Relaxed crystal structures

CaY2S4 (I-42d), relaxed in r2SCAN:
{"group": "I-42d", "cell": {"a": 8.387, "c": 8.391}, "sites": [["Ca", "4a", 0, 0, 0], ["Y", "8d", 0.3729, 0.25, 0.125], ["S", "16e", 0.0705, 0.3202, 0.9388]]}

BaAc2S4 (I-42d), relaxed in r2SCAN:
{"group": "I-42d", "cell": {"a": 9.183, "c": 9.132}, "sites": [["Ba", "4a", 0, 0, 0], ["Ac", "8d", 0.3704, 0.25, 0.125], ["S", "16e", 0.0767, 0.3286, 0.9417]]}

SrAc2S4 (I-42d), relaxed in r2SCAN:
{"group": "I-42d", "cell": {"a": 9.034, "c": 9.036}, "sites": [["Sr", "4a", 0, 0, 0], ["Ac", "8d", 0.3688, 0.25, 0.125], ["S", "16e", 0.0743, 0.3234, 0.9463]]}

Ac2MgS4 (I-42d), relaxed in r2SCAN:
{"group": "I-42d", "cell": {"a": 8.698, "c": 9.361}, "sites": [["Mg", "4a", 0, 0, 0], ["Ac", "8d", 0.3609, 0.25, 0.125], ["S", "16e", 0.0677, 0.2892, 0.9394]]}

RaAc2S4 (I-42d), relaxed in r2SCAN:
{"group": "I-42d", "cell": {"a": 9.264, "c": 9.224}, "sites": [["Ra", "4a", 0, 0, 0], ["Ac", "8d", 0.373, 0.25, 0.125], ["S", "16e", 0.0776, 0.331, 0.9382]]}

BaLa2S4 (Pm), relaxed in r2SCAN:
{"group": "Pm", "cell": {"a": 7.375, "b": 4.289, "c": 7.924, "beta": 111.52}, "sites": [["Ba", "1a", 0.167, 0, 0.5], ["La", "1a", -0.0317, 0, -0.0439], ["La", "1b", 0.4983, 0.5, 0.0428], ["S", "1a", 0.3676, 0, 0.211], ["S", "1b", 0.9216, 0.5, 0.1953], ["S", "1a", 0.5581, 0, 0.8216], ["S", "1b", 0.0886, 0.5, 0.7687]]}

SrAc2S4 (Cc), relaxed in r2SCAN:
{"group": "Cc", "cell": {"a": 9.038, "b": 12.777, "c": 7.822, "beta": 125.18}, "sites": [["Sr", "4a", 0.9375, 0.1902, 0.375], ["Ac", "4a", 0.3078, 0.0623, 0.1187], ["Ac", "4a", 0.7505, 0.8743, 0.2537], ["S", "4a", -0.0002, -0.0034, 0.1453], ["S", "4a", 0.602, 0.2477, 0.3564], ["S", "4a", 0.8224, 0.6739, 0.4971], ["S", "4a", 0.5706, 0.0697, -0.0041]]}

SrAc2S4 (Cmcm), relaxed in r2SCAN:
{"group": "Cmcm", "cell": {"a": 4.251, "b": 14.259, "c": 14.093}, "sites": [["Sr", "4c", 0, 0.3847, 0.25], ["Ac", "8f", 0, 0.1327, 0.0738], ["S", "4b", 0, 0.5, 0], ["S", "4c", 0, 0.0271, 0.25], ["S", "8f", 0, 0.2274, 0.6192]]}
